Relaxed structures from a DFT study of these cases:
- the reaction MoO2Cl* + H2 → (MoO2Cl·H2)* (with its H-H bond parted) on amorphous WO3 with 4.1 OH per nm² (a model of tungsten's native oxide), carrying the product of O-H* + MoO2Cl2 → O-MoO2Cl* + HCl
- the reaction MoO2Cl* + H2 → MoHO2* + HCl on amorphous WO3 with 4.1 OH per nm² (a model of tungsten's native oxide), carrying the product of O-H* + MoO2Cl2 → O-MoO2Cl* + HCl
- the reaction MoO2Cl* + H2 → MoHOCl(OH)* on amorphous WO3 with 4.1 OH per nm² (a model of tungsten's native oxide), carrying the product of O-H* + MoO2Cl2 → O-MoO2Cl* + HCl
- H2 adsorbed on amorphous WO3 with 4.1 OH per nm² (a model of tungsten's native oxide), carrying the product of O-H* + MoO2Cl2 → O-MoO2Cl* + HCl

They can include metastable forms and reference structures, such as a clean host or a free molecule. Learned potentials proposed many of the starting structures, and made any amorphous part.

A slab (ClH7MoO77W24, net moment 2 μB), relaxed in r2SCAN+rVV10 with the first 41 atoms held:
110
Lattice="13 0 0 -6.5 11.2583 0 0 0 27.5" pbc="T T F"
O 9.265 6.312 6
O 4.03 7.802 6.834
O 5.082 1.396 6.901
O 6.802 7.093 6.996
W 8.525 6.497 7.505
O 9.619 2.319 7.848
W 5.19 7.299 7.954
O -4.59 11.031 8.09
O 8.461 4.839 8.161
O -3.351 7.589 8.39
W 5.209 1.922 8.495
O -0.436 8.037 8.542
O 4.078 3.421 8.591
O 6.772 2.964 8.651
O 0 2.267 8.779
O 4.562 5.848 8.786
O 1.914 5.646 9.039
W 8.707 3.062 9.056
O 5.324 8.605 9.173
O 6.236 0.538 9.312
O -2.498 9.728 9.434
O 3.776 1.086 9.534
O 7.17 6.813 9.628
W -1.751 8.041 9.59
W 3.144 4.679 9.686
W -3.952 10.958 9.659
O -5.116 9.355 10.006
O -2.032 6.262 10.066
O 8.383 1.628 10.191
O 9.856 3.882 10.182
O 2.038 3.284 10.321
W 0.402 2.379 10.408
O 1.269 0.734 10.642
O -0.513 4.042 10.75
W 6.707 8.163 10.662
W 7.045 0.512 11.014
O 11.819 1.503 11.228
O 2.555 7.682 11.188
O 1.342 10.29 11.179
O 3.686 5.254 11.292
O -0.996 8.367 11.286
O 5.699 9.841 11.309
W -1.923 4.952 11.444
O 5.281 7.311 11.652
O 5.383 0.171 11.757
O -3.501 10.417 11.783
O 9.267 5.698 12.046
O 7.792 7.875 12.172
W 5.142 11.235 12.23
O -0.984 6.107 12.433
W 3.57 7.034 12.377
O 7.191 1.72 12.484
O 3.263 1.699 12.661
O 3.492 10.956 12.716
O 10.695 3.731 12.799
O 0.578 2.908 12.921
W 3.888 0.146 12.963
W -0.726 8.155 13.188
O 2.34 6.007 13.442
W 8.731 6.788 13.367
O 0.985 8.673 13.37
O -2.693 7.638 13.46
O 3.561 8.446 13.588
O -1.4 9.689 13.659
O 6.155 11.195 13.672
O 4.621 5.83 14.049
O 7.238 5.886 14.007
O 8.634 2.86 14.227
O 5.334 0.913 14.27
W 6.823 1.895 14.311
O 7.946 0.01 14.384
O 6.104 3.466 14.448
W 2.407 9.772 14.46
O -3.714 10.91 14.525
O 10.965 1.727 14.65
W 0.714 3.261 14.61
W 10.159 3.655 14.647
O 9.668 5.386 14.662
O 2.589 3.507 14.758
O -0.555 7.164 14.85
O 8.223 8.184 14.83
O -0.957 4.004 14.994
W 3.095 5.328 15.089
H -1.388 6.744 15.112
H 0.472 5.839 15.374
O 3.965 10.451 15.359
O 0.474 1.741 15.502
O 1.098 5.087 15.519
W 6.1 5.536 15.493
W -4.644 9.783 15.612
W 11.793 0.467 15.66
O 1.768 9.042 15.873
O 6.722 10.442 16.118
O 7.336 1.77 16.228
O 4.452 4.727 16.188
O 2.887 6.791 16.156
O 6.009 7.084 16.189
H 2.258 7.552 16.22
H 7.618 0.9 16.547
O 9.848 3.27 16.563
O 7.239 4.687 16.584
H 10.466 2.654 17.012
O -3.725 9.57 17.017
O 11.418 1.067 17.213
Mo 7.941 3.239 17.779
O 6.232 3.088 18.529
Cl 8.7 1.315 18.926
O 8.833 4.415 18.933
H 6.132 2.367 19.166
H 9.268 4.002 19.691

A slab (ClH7MoO77W24), relaxed in r2SCAN+rVV10 with the first 41 atoms held:
110
Lattice="13 0 0 -6.5 11.2583 0 0 0 27.5" pbc="T T F"
O 9.265 6.312 6
O 4.03 7.802 6.834
O 5.082 1.396 6.901
O 6.802 7.093 6.996
W 8.525 6.497 7.505
O 9.619 2.319 7.848
W 5.19 7.299 7.954
O -4.59 11.031 8.09
O 8.461 4.839 8.161
O -3.351 7.589 8.39
W 5.209 1.922 8.495
O -0.436 8.037 8.542
O 4.078 3.421 8.591
O 6.772 2.964 8.651
O 0 2.267 8.779
O 4.562 5.848 8.786
O 1.914 5.646 9.039
W 8.707 3.062 9.056
O 5.324 8.605 9.173
O 6.236 0.538 9.312
O -2.498 9.728 9.434
O 3.776 1.086 9.534
O 7.17 6.813 9.628
W -1.751 8.041 9.59
W 3.144 4.679 9.686
W -3.952 10.958 9.659
O -5.116 9.355 10.006
O -2.032 6.262 10.066
O 8.383 1.628 10.191
O 9.856 3.882 10.182
O 2.038 3.284 10.321
W 0.402 2.379 10.408
O 1.269 0.734 10.642
O -0.513 4.042 10.75
W 6.707 8.163 10.662
W 7.045 0.512 11.014
O 11.819 1.503 11.228
O 2.555 7.682 11.188
O 1.342 10.29 11.179
O 3.686 5.254 11.292
O -0.996 8.367 11.286
O 5.692 9.831 11.325
W -1.926 4.944 11.455
O 5.28 7.3 11.647
O 5.373 0.187 11.743
O -3.503 10.407 11.774
O 9.26 5.72 12.032
O 7.776 7.883 12.181
W 5.129 11.237 12.229
O -0.987 6.109 12.437
W 3.577 7.043 12.373
O 7.237 1.667 12.507
O 3.239 1.695 12.649
O 3.478 10.972 12.731
O 10.666 3.747 12.806
O 0.594 2.909 12.911
W 3.88 0.149 12.95
W -0.709 8.164 13.181
W 8.744 6.8 13.362
O -2.698 7.661 13.44
O 0.999 8.683 13.37
O 2.368 6.005 13.463
O 3.575 8.453 13.581
O -1.39 9.694 13.648
O 6.133 11.234 13.671
O 7.225 5.876 13.982
O 4.644 5.851 14.075
O 5.315 0.911 14.243
W 6.795 1.903 14.318
O 8.614 2.877 14.286
O 6.057 3.472 14.338
O 7.942 0.006 14.447
W 2.421 9.783 14.476
O -3.715 10.902 14.514
W 0.707 3.281 14.598
O 9.652 5.422 14.647
O 10.94 1.767 14.707
W 10.137 3.68 14.696
O 2.59 3.512 14.768
O -0.561 7.175 14.842
O 8.211 8.179 14.832
O -0.95 4.045 14.942
W 3.105 5.322 15.102
H -1.387 6.737 15.094
W 6.117 5.478 15.447
H 0.486 5.858 15.377
O 3.977 10.463 15.365
O 0.456 1.769 15.504
O 1.107 5.101 15.519
W -4.644 9.783 15.607
W 11.794 0.494 15.681
O 1.811 9 15.876
O 6.728 10.456 16.105
O 7.148 1.809 16.231
O 4.487 4.685 16.172
O 2.92 6.762 16.2
O 6.092 6.973 16.245
H 2.317 7.553 16.245
O 7.289 4.523 16.471
H 7.456 0.963 16.59
O 9.917 3.424 16.588
O -3.724 9.57 17.012
H 10.491 2.821 17.098
O 11.442 1.051 17.251
Mo 7.727 3.37 17.997
Cl 8.693 1.364 18.659
O 6.207 3.257 18.691
O 8.564 4.442 18.976
H 2.806 0.053 22.366
H 3.249 0.41 22.84

A slab (ClH7MoO77W24), relaxed in r2SCAN+rVV10 with the first 41 atoms held:
110
Lattice="13 0 0 -6.5 11.2583 0 0 0 27.5" pbc="T T F"
O 9.265 6.312 6
O 4.03 7.802 6.834
O 5.082 1.396 6.901
O 6.802 7.093 6.996
W 8.525 6.497 7.505
O 9.619 2.319 7.848
W 5.19 7.299 7.954
O -4.59 11.031 8.09
O 8.461 4.839 8.161
O -3.351 7.589 8.39
W 5.209 1.922 8.495
O -0.436 8.037 8.542
O 4.078 3.421 8.591
O 6.772 2.964 8.651
O 0 2.267 8.779
O 4.562 5.848 8.786
O 1.914 5.646 9.039
W 8.707 3.062 9.056
O 5.324 8.605 9.173
O 6.236 0.538 9.312
O -2.498 9.728 9.434
O 3.776 1.086 9.534
O 7.17 6.813 9.628
W -1.751 8.041 9.59
W 3.144 4.679 9.686
W -3.952 10.958 9.659
O -5.116 9.355 10.006
O -2.032 6.262 10.066
O 8.383 1.628 10.191
O 9.856 3.882 10.182
O 2.038 3.284 10.321
W 0.402 2.379 10.408
O 1.269 0.734 10.642
O -0.513 4.042 10.75
W 6.707 8.163 10.662
W 7.045 0.512 11.014
O 11.819 1.503 11.228
O 2.555 7.682 11.188
O 1.342 10.29 11.179
O 3.686 5.254 11.292
O -0.996 8.367 11.286
O 5.692 9.832 11.325
W -1.926 4.944 11.455
O 5.28 7.3 11.647
O 5.372 0.187 11.743
O -3.503 10.407 11.774
O 9.26 5.72 12.032
O 7.776 7.884 12.181
W 5.129 11.237 12.228
O -0.987 6.109 12.437
W 3.577 7.043 12.373
O 7.237 1.667 12.507
O 3.238 1.695 12.65
O 3.479 10.971 12.73
O 10.665 3.747 12.806
O 0.594 2.909 12.911
W 3.88 0.149 12.95
W -0.71 8.164 13.181
W 8.744 6.8 13.362
O -2.698 7.661 13.44
O 0.999 8.682 13.37
O 2.368 6.005 13.463
O 3.574 8.453 13.581
O -1.39 9.694 13.649
O 6.134 11.233 13.671
O 7.225 5.876 13.981
O 4.644 5.85 14.074
O 5.315 0.912 14.243
W 6.795 1.903 14.318
O 8.614 2.877 14.285
O 6.057 3.472 14.339
O 7.942 0.006 14.446
W 2.419 9.782 14.476
O -3.715 10.902 14.515
W 0.707 3.281 14.597
O 9.653 5.422 14.647
O 10.94 1.766 14.704
W 10.137 3.679 14.695
O 2.591 3.512 14.768
O -0.561 7.174 14.842
O 8.211 8.179 14.833
O -0.949 4.045 14.94
W 3.106 5.321 15.102
H -1.387 6.733 15.092
W 6.118 5.478 15.446
H 0.487 5.857 15.379
O 3.975 10.463 15.366
O 0.456 1.769 15.502
O 1.108 5.101 15.52
W -4.645 9.783 15.608
W 11.793 0.494 15.68
O 1.808 9.001 15.876
O 6.727 10.457 16.106
O 7.148 1.809 16.231
O 4.488 4.686 16.173
O 2.921 6.762 16.199
O 6.093 6.973 16.244
H 2.314 7.549 16.245
O 7.291 4.524 16.47
H 7.454 0.963 16.591
O 9.918 3.42 16.587
O -3.726 9.57 17.013
H 10.49 2.812 17.093
O 11.441 1.054 17.248
Mo 7.731 3.371 17.996
Cl 8.695 1.366 18.66
O 6.213 3.259 18.694
O 8.57 4.446 18.971
H -1.678 6.304 21.128
H -1.481 5.84 21.672

A slab (ClH5MoO77W24), relaxed in r2SCAN+rVV10 with the first 41 atoms held:
108
Lattice="13 0 0 -6.5 11.2583 0 0 0 27.5" pbc="T T F"
O 9.265 6.312 6
O 4.03 7.802 6.834
O 5.082 1.396 6.901
O 6.802 7.093 6.996
W 8.525 6.497 7.505
O 9.619 2.319 7.848
W 5.19 7.299 7.954
O -4.59 11.031 8.09
O 8.461 4.839 8.161
O -3.351 7.589 8.39
W 5.209 1.922 8.495
O -0.436 8.037 8.542
O 4.078 3.421 8.591
O 6.772 2.964 8.651
O 0 2.267 8.779
O 4.562 5.848 8.786
O 1.914 5.646 9.039
W 8.707 3.062 9.056
O 5.324 8.605 9.173
O 6.236 0.538 9.312
O -2.498 9.728 9.434
O 3.776 1.086 9.534
O 7.17 6.813 9.628
W -1.751 8.041 9.59
W 3.144 4.679 9.686
W -3.952 10.958 9.659
O -5.116 9.355 10.006
O -2.032 6.262 10.066
O 8.383 1.628 10.191
O 9.856 3.882 10.182
O 2.038 3.284 10.321
W 0.402 2.379 10.408
O 1.269 0.734 10.642
O -0.513 4.042 10.75
W 6.707 8.163 10.662
W 7.045 0.512 11.014
O 11.819 1.503 11.228
O 2.555 7.682 11.188
O 1.342 10.29 11.179
O 3.686 5.254 11.292
O -0.996 8.367 11.286
O 5.692 9.831 11.325
W -1.926 4.944 11.455
O 5.28 7.3 11.647
O 5.373 0.187 11.743
O -3.503 10.407 11.774
O 9.26 5.72 12.032
O 7.776 7.884 12.181
W 5.129 11.237 12.228
O -0.987 6.109 12.437
W 3.577 7.043 12.373
O 7.237 1.667 12.507
O 3.239 1.695 12.649
O 3.478 10.972 12.731
O 10.666 3.747 12.807
O 0.594 2.91 12.911
W 3.88 0.149 12.95
W -0.709 8.164 13.181
W 8.744 6.8 13.362
O -2.698 7.661 13.44
O 0.999 8.683 13.37
O 2.368 6.005 13.463
O 3.575 8.453 13.581
O -1.39 9.694 13.648
O 6.133 11.234 13.671
O 7.225 5.876 13.982
O 4.644 5.851 14.075
O 5.315 0.911 14.243
W 6.795 1.903 14.318
O 8.614 2.877 14.286
O 6.057 3.472 14.338
O 7.942 0.006 14.447
W 2.421 9.783 14.476
O -3.715 10.902 14.514
W 0.707 3.281 14.598
O 9.652 5.422 14.647
O 10.939 1.767 14.707
W 10.137 3.68 14.696
O 2.59 3.512 14.768
O -0.561 7.175 14.842
O 8.211 8.178 14.832
O -0.95 4.045 14.942
W 3.105 5.322 15.102
H -1.387 6.737 15.094
W 6.117 5.478 15.447
H 0.486 5.858 15.377
O 3.977 10.463 15.365
O 0.456 1.769 15.504
O 1.107 5.101 15.519
W -4.644 9.783 15.607
W 11.794 0.494 15.682
O 1.811 9 15.876
O 6.728 10.456 16.105
O 7.148 1.809 16.231
O 4.487 4.685 16.172
O 2.92 6.761 16.2
O 6.092 6.973 16.244
H 2.317 7.552 16.245
O 7.289 4.523 16.471
H 7.456 0.963 16.589
O 9.917 3.424 16.588
O -3.724 9.57 17.012
H 10.491 2.822 17.099
O 11.442 1.051 17.251
Mo 7.727 3.37 17.996
Cl 8.693 1.365 18.659
O 6.207 3.257 18.69
O 8.564 4.442 18.976
